Relaxed structures: IrMo on amorphous Al2O3

The learned potential PET-MAD made the oxide and the electrode by melting and quenching. DFT then relaxed the atoms toward forces of 0.1 eV/Å.

A periodic stack of oxide and electrode (Al58Ir41Mo40O87), relaxed in r2SCAN:
226
Lattice="10.5 0 0 0 10.5 0 0 0 27.3661" pbc="T T T"
O 7.482 8.403 0.117
O 10.002 10.108 0.072
Al 9.862 3.266 0.497
O 1.818 5.91 0.621
O 6.867 5.8 0.679
Al 0.173 6.274 0.813
O 1.149 3.149 1.124
O 8.997 1.846 1.235
O 4.349 1.503 1.261
O 3.953 4.46 1.275
O 6.404 3.351 1.436
O 9.781 4.851 1.442
O 2.583 9.534 1.408
Al 7.211 1.728 1.512
O 6.587 0.068 1.603
Al 9.821 0.327 1.709
Al 7.199 8.904 1.839
Al 4.853 10.279 1.791
Al 2.725 5.495 2.026
O 0.201 7.663 1.987
O 5.375 8.523 2.024
Al 4.771 3.091 2.076
O 0.775 0.972 2.392
Al 6.861 5.836 2.469
Al 1.767 8.321 2.47
O 8.874 9.522 2.482
O 7.696 7.384 2.732
O 2.993 7.125 2.772
Al 1.263 2.866 2.875
Al 2.324 0.328 2.998
Al 9.454 4.643 3.173
O 7.334 1.827 3.343
O 7.738 4.569 3.336
Al 4.637 7.546 3.315
Al 9.342 7.823 3.261
O 1.999 4.622 3.405
O 5.348 5.941 3.367
O 4.063 10.439 3.353
O 2.568 1.988 3.665
O 10.249 3.201 3.766
O 5.161 3.303 3.767
O 9.81 6.139 3.885
O 1.487 9.438 3.865
Al 6.969 3.331 4.382
Al 7.791 0.888 4.781
Al 4.725 4.677 4.846
O 4.796 8.419 4.841
O 9.556 0.485 4.915
O 9.742 8.248 4.975
Al 4.763 10.213 4.978
Al 2.186 5.128 5.228
Al 0.22 9.662 5.191
O 6.374 0.137 5.309
Al 9.96 2.225 5.277
O 3.687 6.116 5.348
Al 2.656 2.154 5.449
O 8.22 2.536 5.528
O 3.287 3.763 5.645
Al 9.867 6.532 5.63
O 6.261 4.473 5.668
O 3.425 0.586 5.885
O 1.014 2.125 5.973
O 0.888 5.834 6.071
Al 4.439 7.423 6.271
O 8.489 6.086 6.521
O 0.978 9.54 6.773
Al 6.96 5.436 7.004
O 3.528 8.664 7.118
O 5.792 6.83 7.202
Al 2.606 10.238 7.269
Mo 0.135 8.722 8.552
Ir 0.701 6.082 8.941
Ir 3.246 5.73 9.097
Ir 8.602 6.884 9.119
Mo 3.919 8.519 9.077
Ir 8.533 9.818 9.097
Ir 3.824 1.1 9.274
Ir 6.883 4.458 9.304
Mo 6.986 1.879 9.398
Mo 5.905 6.956 9.36
Mo 4.469 3.67 9.473
Mo 9.526 4.276 9.522
Ir 1.402 0.311 9.561
Ir 6.004 9.715 9.642
Ir 1.432 3.213 9.652
Ir 9.624 1.703 9.849
Ir 1.758 8.237 10.453
Mo 7.921 8.32 11.143
Ir 4.012 7.055 11.23
Mo 3.526 10.079 11.239
Mo 1.974 5.361 11.262
Mo 10.293 6.758 11.341
Ir 10.173 9.555 11.328
Ir 5.4 1.831 11.397
Ir 7.952 0.406 11.5
Ir 7.921 5.657 11.457
Ir 3.105 2.854 11.697
Mo 7.746 3.052 11.65
Ir 5.299 4.596 11.699
Mo 0.979 1.488 11.804
Mo 10.273 3.846 11.844
Ir 5.802 9.583 12.287
Mo 6.079 7.013 12.708
Mo 1.488 9.28 13.002
Mo 3.807 0.774 13.517
Mo 9.46 1.464 13.527
Ir 3.442 5.643 13.453
Mo 6.765 1.353 13.579
Ir 0.546 5.949 13.613
Ir 3.884 8.302 13.648
Mo 4.645 3.206 13.843
Ir 7.032 4.371 13.85
Ir 8.247 9.414 13.808
Mo 1.691 3.503 13.888
Mo 8.456 6.727 13.952
Ir 1.377 0.9 14.406
Ir 9.566 3.926 14.442
Mo 5.82 9.437 14.86
Ir 1.749 7.732 14.991
Ir 5.785 6.377 15.134
Mo 10.242 9.524 15.359
Ir 7.725 2.52 15.663
Ir 5.262 1.252 15.826
Mo 3.263 5.061 15.919
Mo 3.028 10.166 15.949
Ir 9.978 6.952 15.97
Mo 10.348 1.925 16.195
Mo 2.778 2.494 16.183
Mo 5.641 3.987 16.334
Mo 7.964 5.205 16.336
Ir 0.762 4.537 16.377
Mo 3.975 7.73 16.397
Mo 7.423 7.959 16.36
Ir 7.989 0.081 16.558
Mo 1.412 8.106 17.56
Mo 5.441 9.413 17.618
Ir 9.137 3.422 17.928
Mo 5.326 6.232 17.937
Ir 9.465 8.869 17.906
Ir 1.301 0.17 17.97
Mo 6.526 1.996 18.001
Ir 3.897 0.982 18.079
Ir 2.384 5.966 18.207
Ir 3.964 3.65 18.268
Ir 9.633 5.956 18.332
Mo 9.523 1.013 18.419
Mo 1.34 3.624 18.708
Mo 6.962 4.449 18.801
Mo 7.617 7.291 18.851
Mo 3.33 9.099 18.931
Ir 7.386 10.294 19.149
O 6.291 6.047 20.079
O 2.804 3.539 20.351
Al 9.366 4.127 20.473
Al 2.686 5.375 20.524
O 0.457 3.346 20.552
Al 6.844 2.114 20.657
O 3.69 8.765 20.949
O 6.76 9.58 20.998
O 8.487 2.644 21.239
O 9.388 8.05 21.153
O 1.602 6.676 21.371
Al 1.825 2.715 21.638
O 3.953 5.501 21.739
Al 5.603 6.047 21.701
O 0.676 1.217 21.801
Al 8.258 9.132 21.811
Al 5.199 9.28 21.796
O 9.73 5.238 21.923
Al 10.403 6.901 21.902
O 5.826 1.813 21.986
Al 2.733 7.812 22.15
Al 9.537 1.66 22.27
O 5.629 7.669 22.347
O 8.823 0.111 22.698
O 2.884 1.605 22.701
O 1.763 4.181 22.891
O 1.724 9.076 22.863
Al 1.664 0.34 22.957
Al 4.593 1.783 23.193
O 4.655 10.155 23.231
Al 0.052 4.433 23.278
O 6.367 5.558 23.285
O 7.823 8.453 23.39
O 9.96 2.794 23.539
Al 3.275 5.014 23.507
O 4.498 3.632 23.612
O 3.197 6.95 23.613
O 0.049 7.161 23.767
Al 6.545 7.325 23.897
Al 6.043 4.126 24.3
Al 8.437 9.917 24.315
O 0.82 0.081 24.515
O 7.384 2.995 24.493
Al 0.877 8.698 24.452
O 9.745 4.898 24.78
O 5.135 1.429 24.933
Al 5.175 9.922 24.922
O 5.285 8.081 25.044
Al 9.13 3.164 25.124
Al 9.343 6.59 25.089
O 6.905 10.216 25.085
O 9.591 8.9 25.239
O 8.889 1.111 25.322
O 3.145 5.335 25.319
Al 7.034 1.465 25.381
O 7.534 6.727 25.365
Al 3.601 7.141 25.376
O 2.24 8.454 25.773
Al 0.044 0.73 26.009
O 5.702 4.386 26.059
O 0.196 2.611 26.268
O 3.464 2.951 26.587
O 4.314 10.247 26.6
Al 4.693 1.604 26.747
O 1.75 0.744 26.803
O 8.512 3.718 26.776
Al 4.037 4.798 26.76
O 9.864 6.991 26.803
Al 6.379 7.057 26.791
O 4.584 6.634 26.882
Al 9.153 8.636 26.942
O 6.497 1.785 27.015
Al 1.859 2.478 27.033
Al 2.64 9.749 26.981
Al 6.915 4.158 27.318

A periodic stack of oxide and electrode (Al58Ir41Mo40O87), relaxed in r2SCAN:
226
Lattice="10.5 0 0 0 10.5 0 0 0 27.8478" pbc="T T T"
Al 8.795 8.837 0.045
Al 2.846 6.223 0.231
O 6.198 3.612 0.363
Al 0.51 0.798 0.566
O 3.537 4.441 0.594
O 8.972 5.123 0.578
O 6.217 6.101 0.566
O 4.123 1.589 0.682
Al 5.894 1.916 0.67
Al 3.673 10.347 0.827
O 1.855 10.133 0.922
Al 2.931 2.864 0.993
O 1.194 6.303 1.116
Al 7.287 4.815 1.163
Al 5.75 7.784 1.193
Al 1.214 8.208 1.178
O 9.877 8.312 1.424
O 4.036 7.054 1.511
O 5.056 9.629 1.677
Al 10.158 5.72 1.76
O 10.336 1.479 2.021
O 6.282 1.521 2.339
O 6.741 7.955 2.646
O 8.236 9.996 2.639
O 2.419 2.755 2.676
O 7.382 4.227 2.795
O 0.275 4.439 2.819
O 1.996 8.209 2.834
Al 6.435 10.238 2.806
O 8.97 6.428 2.869
Al 0.652 2.73 3.002
Al 8.609 8.219 3.029
Al 3.365 7.014 3.182
Al 9.385 0.7 3.453
Al 6.663 2.802 3.681
O 2.771 5.423 3.664
O 8.065 1.734 4.128
Al 3.17 3.716 4.055
Al 8.133 5.289 4.099
O 4.855 3.126 4.257
Al 1.219 8.713 4.338
O 10.282 9.744 4.314
O 0.119 1.81 4.368
Al 0.899 5.29 4.417
Al 6.305 7.861 4.438
O 4.39 7.673 4.531
O 6.116 9.747 4.478
O 6.544 6.077 4.718
O 8.169 8 4.767
O 9.677 5.157 5.025
O 1.066 7.031 4.994
O 1.631 3.762 5.118
O 7.391 3.773 5.292
O 2.358 9.5 5.421
Al 8.062 2.086 5.936
Al 0.7 2.379 5.921
Al 3.672 8.435 5.995
O 3.234 1.91 6.133
Al 4.825 2.662 6.103
O 6.242 1.572 6.202
Al 6.473 5.055 6.186
Al 10.022 10.127 6.188
Al 6.377 10.264 6.198
O 8.413 0.31 6.298
Al 8.345 7.682 6.53
O 9.605 2.97 6.594
Al 2.715 0.349 6.742
O 0.863 0.74 6.669
O 10.05 8.403 6.692
O 4.54 9.835 6.689
O 5.105 4.238 6.782
Al 9.41 4.747 6.76
Al 0.924 7.196 6.83
O 6.772 8.542 6.79
O 7.973 5.883 6.894
O 2.679 7.475 7.109
O 0.302 5.639 7.38
Mo 6.802 8.616 8.894
Ir 4.163 10.144 8.853
Mo 2.494 7.53 9.2
Ir 8.003 0.293 9.503
Ir 7.681 3.05 9.533
Mo 0.313 6.041 9.473
Ir 9.129 8.097 9.593
Mo 5.678 1.6 9.733
Ir 8.22 5.635 9.705
Mo 1.726 9.987 9.704
Ir 5.055 7.23 9.876
Ir 5.692 4.701 10.02
Ir 3.123 5.294 9.984
Ir 10.303 1.106 10.067
Mo 2.029 2.827 10.155
Ir 10.004 3.638 10.45
Mo 5.975 9.874 11.009
Ir 3.586 0.859 11.213
Ir 0.832 7.777 11.41
Mo 3.392 8.707 11.384
Mo 4.199 3.481 11.642
Mo 7.243 7.639 11.621
Mo 9.443 9.632 11.591
Mo 8.17 1.664 11.718
Ir 1.192 5.081 11.695
Mo 9.041 5.772 11.994
Ir 1.335 0.011 12.128
Ir 7.106 3.922 12.258
Mo 5.013 6.059 12.264
Mo 1.499 2.502 12.505
Mo 5.65 1.52 12.583
Ir 9.734 3.58 13.29
Ir 7.494 10.025 13.318
Ir 2.739 7.447 13.5
Ir 5.373 8.422 13.475
Ir 9.85 0.828 13.661
Mo 3.091 4.844 13.729
Mo 8.803 7.876 13.815
Mo 3.338 10.046 13.921
Mo 0.486 6 13.961
Ir 6.982 6.06 13.981
Ir 0.58 8.94 13.971
Ir 3.47 2.241 14.227
Mo 5.662 3.735 14.313
Mo 7.749 2.168 14.472
Ir 5.527 0.597 14.9
Mo 4.646 6.551 15.187
Mo 1.403 0.871 15.309
Ir 1.228 3.651 15.254
Ir 8.908 4.792 15.444
Mo 9.306 9.905 15.86
Ir 10.218 7.408 16.044
Mo 7.317 7.807 15.959
Mo 9.71 2.333 16.112
Ir 2.113 6.086 16.059
Mo 2.236 8.629 16.095
Ir 3.809 4.005 16.206
Ir 4.88 8.957 16.184
Ir 6.349 5.111 16.566
Ir 6.125 2.436 16.687
Mo 3.713 1.033 16.764
Ir 7.118 10.383 16.883
Mo 0.178 5.011 17.492
Mo 0.986 0.09 17.669
Ir 8.432 6.329 17.74
Ir 4.259 6.48 17.741
Ir 2.01 2.863 17.787
Ir 8.287 3.672 17.944
Mo 9.234 8.799 18.206
Mo 3.304 9.01 18.343
Ir 9.16 1.004 18.411
Ir 1.018 7.595 18.437
Ir 5.941 8.452 18.616
Mo 4.989 3.898 18.662
Mo 2.236 5.283 18.75
Ir 5.477 0.892 18.861
Mo 10.425 2.962 19.093
Mo 6.495 6.126 19.138
Mo 2.953 0.973 19.151
Mo 6.755 2.741 19.73
Mo 7.55 10.146 19.672
Al 4.923 9.582 20.61
O 3.134 9.793 20.576
Al 0.901 6.932 20.887
O 0.082 2.685 21.031
O 7.131 5.883 20.982
O 4.564 5.05 21.076
Al 9.837 0.964 21.171
O 1.688 5.253 21.289
O 0.342 9.981 21.412
O 8.428 10.22 21.433
O 6.592 3.062 21.734
O 9.744 7.206 21.758
Al 1.964 9.628 21.847
Al 6.063 4.77 22
Al 0.834 3.843 22.094
Al 3.333 4.709 22.229
Al 8.06 6.682 22.231
O 1.882 7.875 22.225
Al 9.474 8.97 22.23
O 5.108 9.435 22.418
O 2.42 3.178 22.606
O 7.799 8.29 22.933
O 9.855 1.349 23.013
O 2.483 0.152 23.219
O 6.973 0.807 23.265
Al 5.897 2.341 23.314
O 7.176 5.57 23.328
Al 6.669 9.574 23.301
O 4.946 3.998 23.412
O 10.418 4.518 23.36
O 3.207 5.769 23.72
Al 2.323 7.265 23.819
Al 4.159 10.02 23.847
O 4.483 1.358 23.935
Al 8.376 1.631 23.886
Al 2.806 2.005 23.891
O 10.131 9.297 23.861
O 7.336 2.964 24.371
Al 0.196 0.429 24.461
O 3.244 8.559 24.654
Al 7.252 4.663 24.811
Al 10.449 5.338 24.829
O 0.804 6.92 24.773
O 1.297 1.769 24.919
O 5.785 9.57 24.897
Al 4.147 4.814 24.978
O 9.05 0.827 25.303
O 3.144 3.356 25.346
Al 10.454 8.409 25.344
O 8.791 5.12 25.565
O 5.799 4.775 25.793
O 1.081 9.743 25.822
Al 1.633 2.978 26.145
O 0.571 4.386 26.259
Al 2.648 9.018 26.271
O 3.785 5.895 26.549
O 9.303 7.998 26.499
Al 5.909 9.794 26.639
Al 8.448 1.162 26.9
Al 9.427 4.26 26.978
O 4.107 9.807 27.004
O 6.669 0.876 27.224
O 8.963 2.693 27.356
Al 5.123 4.969 27.469
O 2.198 7.883 27.512
O 9.48 0.026 27.79
O 1.556 2.239 27.793
O 6.89 8.738 27.762

A periodic stack of oxide and electrode (Al58Ir41Mo40O87), relaxed in r2SCAN:
226
Lattice="10.5 0 0 0 10.5 0 0 0 27.376" pbc="T T T"
O 0.096 7.204 0.114
O 5.153 2.238 0.211
O 4.489 5.189 0.177
Al 6.303 8.536 0.277
O 6.497 10.247 0.259
O 7.316 3.899 0.367
O 0.811 1.447 0.712
Al 1.237 3.21 0.673
Al 5.622 3.923 0.678
O 7.884 7.895 0.843
O 4.839 8.137 1.079
Al 6.183 1.111 1.218
Al 2.936 5.248 1.188
O 0.649 9.446 1.306
Al 8.466 3.349 1.519
O 10.223 3.779 1.476
O 2.735 3.453 1.713
O 1.394 6.047 1.94
Al 0.562 7.707 1.881
O 7.827 1.664 1.953
Al 1.09 0.431 2.179
O 5.425 3.821 2.511
O 9.595 6.888 2.55
O 5.08 1.127 2.628
Al 4.861 7.367 2.597
Al 10.135 5.173 2.709
O 3.667 6.101 2.694
Al 7.99 7.581 2.679
Al 3.867 2.584 2.803
O 6.457 6.58 2.801
O 2.637 0.71 2.865
O 8.363 4.482 2.89
Al 8.475 0.553 3.185
O 7.938 9.346 3.188
O 10.249 0.687 3.329
Al 6.673 4.872 3.329
Al 4.077 10.424 3.478
Al 2.131 6.246 3.636
O 1.36 7.937 3.659
O 4.614 8.717 3.779
O 0.72 5.129 4.13
O 3.201 2.878 4.467
O 8.084 7.307 4.768
O 8.32 0.755 4.988
Al 8.075 9.042 4.997
O 6.911 4.853 5.066
O 4.151 0.448 5.159
Al 10.247 0.564 5.176
O 6.055 2.159 5.266
O 2.701 5.948 5.289
Al 0.831 8.575 5.261
O 9.738 9.324 5.416
Al 5.083 8.558 5.545
O 1.42 10.256 5.526
Al 1.822 2.835 5.644
O 0.157 2.217 5.704
Al 4.348 2.182 5.75
Al 8.117 5.934 5.848
O 6.553 9.566 5.754
Al 0.906 5.661 5.912
O 5.314 6.88 5.979
Al 6.902 0.848 6.205
Al 6.496 3.591 6.21
O 9.671 5.157 6.173
O 4.658 3.991 6.415
Al 4.013 5.745 6.401
Al 2.92 10.493 6.401
O 0.868 7.354 6.484
O 3.654 8.887 6.519
O 8.124 3.085 6.735
O 2.825 1.809 6.756
O 1.392 4.131 6.754
Al 9.872 3.478 6.888
O 7.568 5.863 7.567
Ir 5.63 6.609 8.268
Ir 5.937 1.538 8.497
Ir 9.329 9.038 8.523
Mo 4.24 9.095 8.491
Mo 4.713 3.981 8.616
Mo 7.487 3.584 8.729
Ir 1.198 7.949 8.655
Ir 3.142 6.275 8.805
Mo 3.358 1.387 8.88
Mo 1.851 3.784 8.951
Mo 8.115 6.987 9.098
Ir 6.779 9.2 9.093
Ir 8.374 0.877 9.271
Mo 0.524 0.57 9.425
Ir 9.976 3.217 9.475
Mo 0.376 5.761 9.791
Mo 2.507 9.665 10.277
Mo 4.736 7.619 10.491
Ir 5.029 0.042 10.554
Ir 5.91 5.018 10.567
Mo 10.118 8.42 10.792
Mo 3.054 4.722 10.917
Ir 8.586 5.065 10.943
Mo 1.971 1.973 11.012
Mo 7.372 2.672 11.03
Ir 4.67 2.587 11.085
Ir 2.139 7.197 11.108
Ir 7.247 7.444 11.437
Mo 7.752 10.093 11.423
Ir 9.773 1.58 11.475
Mo 0.452 3.95 12.027
Ir 10.43 6.418 12.353
Mo 0.487 10.071 12.421
Ir 3.464 0.567 12.693
Ir 5.296 8.991 12.77
Mo 6.293 0.996 12.877
Mo 4.79 6.286 12.854
Ir 5.978 3.946 13.053
Mo 2.801 8.54 13.077
Mo 3.2 3.27 13.269
Ir 8.964 8.441 13.31
Mo 8.555 3.239 13.354
Ir 2.239 5.691 13.446
Mo 7.9 5.848 13.363
Ir 8.861 0.661 13.741
Ir 0.689 2.123 13.905
Mo 10.293 4.718 14.596
Ir 0.715 7.712 14.586
Ir 1.678 10.208 14.722
Mo 6.184 7.159 14.83
Ir 7.032 9.572 14.797
Ir 5.377 2.336 15.011
Mo 4.295 4.792 15.13
Mo 4.58 10.293 15.059
Ir 3.464 7.439 15.361
Mo 2.869 1.846 15.455
Ir 7.072 4.646 15.454
Mo 9.671 9.614 15.613
Ir 8.819 6.825 15.672
Mo 9.307 1.955 15.966
Mo 1.506 5.89 16.265
Ir 1.01 3.311 16.479
Ir 6.536 0.677 16.805
Ir 5.346 8.726 16.982
Mo 9.189 4.618 17.145
Ir 5.356 6.136 17.117
Mo 1.204 8.38 17.139
Ir 3.137 10.172 17.15
Ir 0.761 0.627 17.213
Mo 5.22 3.185 17.338
Ir 7.941 8.842 17.288
Ir 3.301 4.759 17.719
Ir 7.61 2.918 17.94
Mo 8.853 0.615 17.998
Mo 7.611 6.508 17.959
Ir 3.006 2.129 18.076
Mo 3.272 7.386 18.125
Ir 10.165 6.599 18.439
Mo 4.933 0.479 18.558
Mo 10.496 2.546 18.841
Mo 1.089 4.657 18.869
O 3.709 7.672 20.207
Al 7.794 3.59 20.271
O 5.43 10.318 20.458
O 9.322 2.719 20.562
O 1.93 4.848 20.753
Al 2.506 6.52 20.842
Al 9.427 6.487 21.094
O 1.044 7.467 21.15
O 7.972 5.19 21.163
Al 4.336 9.049 21.154
O 1.166 2.084 21.287
O 6.495 2.652 21.408
O 2.824 10.018 21.351
O 10.499 10.242 21.424
Al 6.515 0.822 21.485
Al 1.302 9.118 21.593
O 8.195 0.473 21.657
Al 9.914 1.477 21.662
O 8.622 7.919 21.7
O 3.559 2.554 21.754
Al 2.011 3.547 21.858
Al 2.497 1.111 21.998
Al 5.054 3.34 22.19
O 5.283 5.071 22.204
Al 9.018 9.491 22.173
O 2.866 6.437 22.625
Al 7.046 5.347 22.667
O 10.196 5.952 22.746
O 4.765 8.428 22.758
O 5.727 0.488 23.025
Al 1.193 6.908 23.225
O 9.923 2.203 23.266
Al 4.559 6.539 23.267
O 1.261 8.694 23.319
O 1.811 0.89 23.609
O 2.036 3.659 23.642
O 6.403 6.66 23.635
O 8.061 4.492 23.867
O 9.469 9.867 23.868
O 5.029 3.082 23.993
Al 5.179 9.527 24.238
Al 5.906 1.602 24.395
Al 8.781 2.946 24.373
Al 0.761 10.082 24.37
Al 0.891 2.382 24.478
Al 9.716 5.478 24.46
Al 3.486 3.853 24.758
O 6.967 9.216 24.766
O 7.655 1.589 24.863
O 4.095 5.579 24.851
O 0.844 6.285 24.887
Al 7.135 7.436 24.971
Al 8.353 10.351 25.149
O 10.136 3.796 25.168
O 4.875 0.559 25.299
O 4.18 8.45 25.307
O 8.752 6.903 25.42
O 0.193 1.054 25.522
O 2.915 2.61 25.882
O 1.335 9.343 25.904
Al 4.439 6.608 26.34
O 6.135 7.208 26.383
Al 2.961 8.958 26.504
Al 3.913 1.313 26.592
Al 1.289 6.309 26.565
O 9.223 9.666 26.568
Al 9.122 7.894 26.939
O 2.8 7.168 26.974
Al 0.403 10.47 26.995
O 1.739 4.717 27.174
O 3.198 10.454 27.35

A periodic stack of oxide and electrode (Al58Ir41Mo40O87), relaxed in r2SCAN:
226
Lattice="10.5 0 0 0 10.5 0 0 0 27.8301" pbc="T T T"
O 4.675 2.617 0.06
O 8.042 9.503 0.053
Al 3.788 1.097 0.232
Al 9.428 5.155 0.387
O 5.761 7.355 0.367
Al 2.19 5.419 0.53
O 8.856 3.444 0.621
O 5.176 10.317 0.556
Al 6.243 3.065 0.69
Al 4.556 8.668 0.696
Al 9.887 9.491 0.706
O 8.262 6.25 0.904
O 9.944 0.705 0.98
O 7.215 1.627 0.968
Al 6.871 10.415 1
O 0.518 4.979 1.067
O 1.231 9.391 1.123
O 2.466 7.007 1.36
Al 6.691 6.256 1.525
Al 1.298 0.74 1.572
O 5.858 4.616 1.607
Al 9.026 2.01 1.738
O 3.159 1.17 2.052
O 2.694 4.415 2.076
O 9.56 8.544 2.141
O 4.158 8.783 2.425
O 0.46 2.382 2.454
Al 0.983 4.091 2.585
O 6.926 9.569 2.616
Al 4.343 4.597 2.658
Al 3.113 7.434 2.916
O 7.019 6.943 3.17
Al 8.152 8.349 3.189
O 8.31 1.819 3.284
O 4.399 6.238 3.295
O 0.879 0.028 3.362
Al 0.346 8.847 3.383
Al 3.819 1.825 3.575
Al 5.348 9.522 3.572
O 4.714 3.376 3.833
O 5.269 0.761 3.896
O 0.179 4.529 4.027
O 1.734 7.81 3.989
Al 0.721 1.608 4.114
Al 7.06 1.26 4.341
Al 5.714 6.762 4.438
O 2.318 2.367 4.452
O 9.409 8.373 4.472
O 5.306 8.369 4.829
O 7.705 10.472 5.314
O 2.602 5.444 5.38
O 6.786 2.583 5.466
O 6.045 5.442 5.532
O 10.337 1.409 5.578
Al 1.775 6.921 5.619
Al 5.423 3.718 5.692
Al 10.31 4.772 5.7
Al 2.528 3.735 5.755
O 0.081 6.517 6.036
Al 9.075 0.349 6.245
Al 9.433 7.866 6.167
O 8.686 4.539 6.362
O 3.986 3.181 6.47
O 0.919 3.616 6.556
O 7.844 7.32 6.653
Al 7.871 3.013 6.795
O 10.042 9.431 6.816
O 2.093 8.112 6.886
Al 7.247 5.619 6.995
O 1.833 0.712 7.103
Al 0.505 2.016 7.284
O 8.871 1.725 7.439
O 6.514 3.974 7.468
Al 1.216 9.585 7.562
Mo 7.148 7.896 8.544
Mo 3.275 1.078 8.667
Mo 2.637 7.503 8.824
Mo 5.062 6.706 9.229
Ir 0.337 6.091 9.291
Mo 6.388 3.702 9.479
Ir 9.622 8.285 9.74
Ir 5.654 1.191 9.797
Ir 0.743 1.9 9.834
Ir 8.383 1.921 9.764
Ir 7.864 5.923 9.868
Ir 3.917 3.445 9.963
Mo 4.477 9.295 9.99
Ir 1.783 9.563 9.954
Ir 7.452 9.889 10.089
Mo 10 4.052 10.399
Mo 2.522 5.485 10.401
Mo 9.921 0.032 10.858
Mo 2.917 1.274 11.047
Ir 6.329 7.683 11.283
Mo 5.648 5.179 11.417
Ir 7.816 3.684 11.7
Ir 9.903 6.692 11.694
Ir 3.607 7.21 11.757
Ir 1.563 3.422 11.853
Mo 5.477 2.303 11.988
Ir 8.006 1.069 12.27
Mo 5.912 9.935 12.344
Mo 0.717 8.796 12.385
Ir 3.22 9.713 12.357
Ir 8.437 8.785 12.582
Ir 7.694 6.097 12.84
Mo 0.264 1.528 13.02
Mo 3.767 4.317 13.006
Ir 9.923 4.473 13.234
Mo 1.574 5.951 13.171
Ir 3.489 1.724 13.658
Mo 5.334 7.037 13.799
Ir 6.349 4.127 13.905
Ir 6.187 1.344 14.262
Mo 8.618 2.489 14.308
Ir 2.648 7.936 14.316
Mo 9.682 6.951 14.366
Mo 1.669 10.478 14.463
Mo 1.637 3.659 14.639
Ir 4.562 9.708 14.555
Mo 9.372 10.123 14.606
Mo 7.065 9.106 15.15
Ir 3.733 5.516 15.294
Mo 7.508 5.963 15.425
Mo 4.672 3.097 15.615
Ir 0.071 1.794 15.894
Ir 0.582 8.544 15.878
Mo 9.844 4.452 15.994
Mo 1.326 6.112 15.96
Mo 4.901 7.698 16.223
Ir 7.923 0.942 16.321
Ir 2.682 1.398 16.368
Ir 7.181 3.444 16.378
Mo 5.253 0.56 16.61
Mo 2.908 9.323 16.873
Ir 8.868 9.163 17.172
Ir 5.506 5.244 17.267
Mo 2.928 3.849 17.421
Ir 9.549 6.74 17.547
Ir 7.032 7.404 17.652
Ir 0.577 10.448 17.694
Ir 9.225 2.745 18.131
Ir 3.224 6.465 18.07
Ir 0.792 4.849 18.215
Mo 7.925 4.947 18.339
Mo 6.353 9.811 18.367
Ir 6.568 2.037 18.518
Mo 1.253 7.905 18.45
Mo 1.32 2.2 18.573
Ir 3.903 1.179 18.759
Mo 8.745 0.417 18.954
Mo 4.729 3.656 19.1
Ir 4.136 8.85 19.175
Mo 5.438 6.665 19.453
Mo 2.077 10.291 19.706
Al 9.687 6.691 20.136
Al 9.957 3.84 20.322
O 8.628 5.175 20.411
O 0.563 7.933 20.454
O 0.675 5.154 20.619
O 0.706 2.451 20.79
O 3.463 3.783 20.889
O 9.148 0.184 21.048
O 6.356 5.973 21.337
O 8.593 7.639 21.28
Al 2.599 2.257 21.487
Al 4.978 4.756 21.515
O 2.028 0.49 21.673
Al 9.837 1.671 21.717
O 8.913 3.192 21.749
Al 2.158 5.017 21.697
Al 7.695 4.549 21.94
Al 1.249 8.039 22.044
Al 9.02 9.189 21.994
O 3.758 5.793 22.305
O 2.901 8.583 22.304
Al 7.18 7.218 22.418
Al 3.485 10.329 22.444
O 4.08 1.59 22.539
O 6.108 3.654 22.495
O 1.357 6.402 22.693
O 2.015 3.48 22.785
O 0.041 8.995 22.948
O 7.609 9.055 23.074
Al 3.9 7.349 23.159
O 5.62 7.714 23.174
O 7.963 5.798 23.347
O 9.82 1.424 23.476
Al 5.455 2.253 23.5
O 4.394 9.917 23.889
Al 6.067 9.307 23.978
O 6.721 1.038 24.067
O 10.196 4.527 24.253
Al 0.896 5.823 24.267
Al 2.728 3.414 24.39
Al 8.428 0.884 24.541
Al 10.366 2.802 24.521
O 4.442 3.142 24.843
O 2.375 5.068 24.83
O 10.28 7.115 24.797
O 3.334 7.584 24.841
Al 0.114 8.948 24.762
Al 8.869 5.945 24.928
O 1.493 2.32 25.142
O 9.037 9.821 25.207
O 1.532 9.834 25.302
O 8.97 2.263 25.601
Al 3.809 9.292 25.575
O 5.688 8.805 25.708
O 5.09 5.805 25.891
O 7.782 7.19 25.853
Al 3.232 6.148 25.972
Al 1.98 0.853 26.081
O 3.701 0.503 26.242
O 9.087 4.964 26.45
Al 6.065 7.18 26.354
Al 4.838 3.968 26.485
Al 8.6 8.624 26.489
Al 8.325 3.405 26.739
O 6.618 3.681 26.855
O 1.713 6.543 26.912
O 10.286 8.484 27.091
O 3.395 4.762 27.233
O 3.355 8.594 27.254
O 1.925 1.266 27.778
Al 1.688 8.084 27.815
